Relaxed point defects in CuAlBe2Mg4Zn12Te20 (I-4)

Each is one defect in a periodic cell, named by the atoms that it adds and removes. Nearby atoms may have rearranged, and its site needn't be the most stable one. Unless it was free, the lattice is the bulk crystal's, which may come from another functional.

Li in place of one Zn atom (Al4Be8Cu4LiMg16Te80Zn47, charge -1), relaxed in r2SCAN:
160
Lattice="0 13.7076 -12.275 13.7076 0 -12.275 -13.7076 0 -12.275" pbc="T T T"
Te 0.681 11.73 -32.272
Mg 1.351 9.545 -30.674
Mg -4.171 12.358 -30.715
Te 3.513 10.304 -29.134
Te -1.995 13.007 -29.079
Te -0.728 8.773 -29.023
Te -6.272 11.727 -29.032
Zn 4.052 8.131 -27.702
Zn -5.415 9.585 -27.685
Be 0.002 6.859 -27.621
Zn 2.719 12.287 -27.57
Be -6.852 13.699 -27.631
Zn -1.275 10.905 -27.532
Te -1.922 6.13 -26.233
Te 1.918 7.592 -26.223
Te -8.813 13.117 -26.239
Te 4.877 13.125 -26.224
Te 6.172 8.833 -26.136
Te -3.448 10.362 -26.099
Te 0.694 11.704 -26.008
Zn -1.295 4.148 -24.557
Mg 2.642 5.501 -24.552
Mg -2.673 8.203 -24.569
Zn 1.324 9.599 -24.583
Cu -13.682 13.693 -24.555
Al -6.843 6.85 -24.55
Al 6.84 6.851 -24.539
Mg -8.213 11.032 -24.526
Mg 5.501 11.027 -24.529
Zn -4.117 12.39 -24.521
Zn 9.614 12.387 -24.513
Te 2.019 0.657 -23.107
Te -2.013 13.035 -23.098
Te 11.712 13.025 -23.094
Te -3.34 3.436 -22.988
Te 4.868 6.159 -22.96
Te -4.869 7.534 -22.958
Te 8.837 7.533 -22.968
Te -10.356 10.226 -22.992
Te 3.347 10.258 -22.991
Te 0.554 4.944 -22.883
Te -0.589 8.877 -22.882
Te -6.124 11.796 -22.882
Te 7.586 11.793 -22.887
Zn -10.909 12.437 -21.603
Zn 2.792 12.429 -21.564
Zn -2.792 1.267 -21.524
Li 1.393 2.737 -21.545
Be -0.009 6.88 -21.521
Zn -1.442 11.004 -21.546
Zn 12.288 10.996 -21.546
Be 6.844 13.702 -21.48
Zn 5.577 4.041 -21.356
Zn -4.112 5.41 -21.415
Zn -9.572 8.271 -21.419
Zn 4.115 8.265 -21.418
Zn -5.585 9.656 -21.403
Zn 8.125 9.651 -21.407
Te -4.963 0.728 -20.078
Te -1.973 6.278 -20.086
Te -11.728 7.431 -20.08
Te 1.97 7.428 -20.085
Te -8.773 12.974 -20.08
Te 4.93 12.968 -20.08
Te -0.728 1.955 -19.972
Te 3.428 3.515 -19.968
Te -3.414 10.208 -19.969
Te 10.301 10.201 -19.981
Te 0.675 11.732 -19.993
Te -6.16 4.849 -19.867
Te 7.572 4.855 -19.867
Te -7.542 8.856 -19.866
Te 6.16 8.854 -19.88
Mg 4.178 1.385 -18.452
Zn -8.179 10.975 -18.453
Al -0.035 0.005 -18.413
Zn -5.529 2.746 -18.436
Zn 8.178 2.75 -18.433
Mg -1.351 4.154 -18.405
Zn -10.961 5.532 -18.381
Zn 2.789 5.502 -18.403
Cu -6.852 6.853 -18.41
Cu 6.857 6.856 -18.416
Zn -2.751 8.165 -18.398
Zn 10.967 8.188 -18.385
Mg 1.353 9.52 -18.4
Zn 5.526 10.952 -18.445
Mg -4.18 12.36 -18.429
Te -8.856 6.164 -16.955
Te -4.85 7.546 -16.953
Te 8.861 7.554 -16.964
Te 10.205 3.408 -16.851
Te 4.861 6.18 -16.939
Te 3.506 10.292 -16.854
Te 1.977 0.678 -16.841
Te -3.514 3.421 -16.844
Te 0.74 4.942 -16.765
Te -0.739 8.752 -16.761
Te -1.984 13.026 -16.823
Te -7.434 1.976 -16.744
Te 6.281 1.968 -16.736
Te -12.97 4.939 -16.743
Te -6.278 11.73 -16.738
Zn -8.303 4.124 -15.399
Zn 5.425 4.126 -15.415
Zn -4.064 5.584 -15.412
Zn 9.655 5.59 -15.433
Be 0.002 6.841 -15.356
Zn 4.062 8.129 -15.409
Zn -5.42 9.581 -15.405
Be 6.86 0 -15.339
Zn -2.735 1.433 -15.282
Zn 10.994 1.44 -15.261
Zn 1.27 2.796 -15.295
Zn -1.268 10.888 -15.28
Zn 2.729 12.269 -15.277
Zn -12.434 2.803 -15.239
Te -4.886 0.581 -13.947
Te 8.834 0.573 -13.94
Te -6.18 4.874 -13.856
Te 7.543 4.869 -13.863
Te -1.914 6.124 -13.942
Te 1.909 7.581 -13.946
Te 6.184 8.839 -13.852
Te -10.259 3.341 -13.817
Te 3.441 3.341 -13.844
Te -3.443 10.362 -13.836
Te 0.682 11.686 -13.75
Te -0.688 2.01 -13.743
Te 13.018 2.012 -13.709
Cu -0.002 0.005 -12.282
Zn 4.107 1.321 -12.255
Zn -1.325 4.107 -12.311
Mg 2.681 5.497 -12.303
Mg -2.677 8.207 -12.297
Zn 1.325 9.595 -12.31
Zn -9.622 1.273 -12.234
Mg -5.517 2.676 -12.244
Mg 8.217 2.677 -12.246
Te 2.003 0.69 -10.822
Te -3.346 3.451 -10.721
Te 4.881 6.156 -10.693
Te -7.59 1.911 -10.605
Te 6.117 1.905 -10.615
Te 0.578 4.879 -10.609
Te -0.578 8.83 -10.607
Zn -2.811 1.28 -9.284
Zn 1.435 2.728 -9.273
Be -6.862 0.004 -9.203
Be 0.007 6.858 -9.209
Zn 5.592 4.046 -9.127
Zn -4.111 5.426 -9.137
Te -4.943 0.735 -7.798
Te -1.962 6.283 -7.804
Te -0.683 1.984 -7.725
Te 3.412 3.507 -7.696
Mg 4.173 1.347 -6.155
Al -0.001 0.004 -6.131
Mg -1.347 4.179 -6.112
Te 1.979 0.686 -4.545
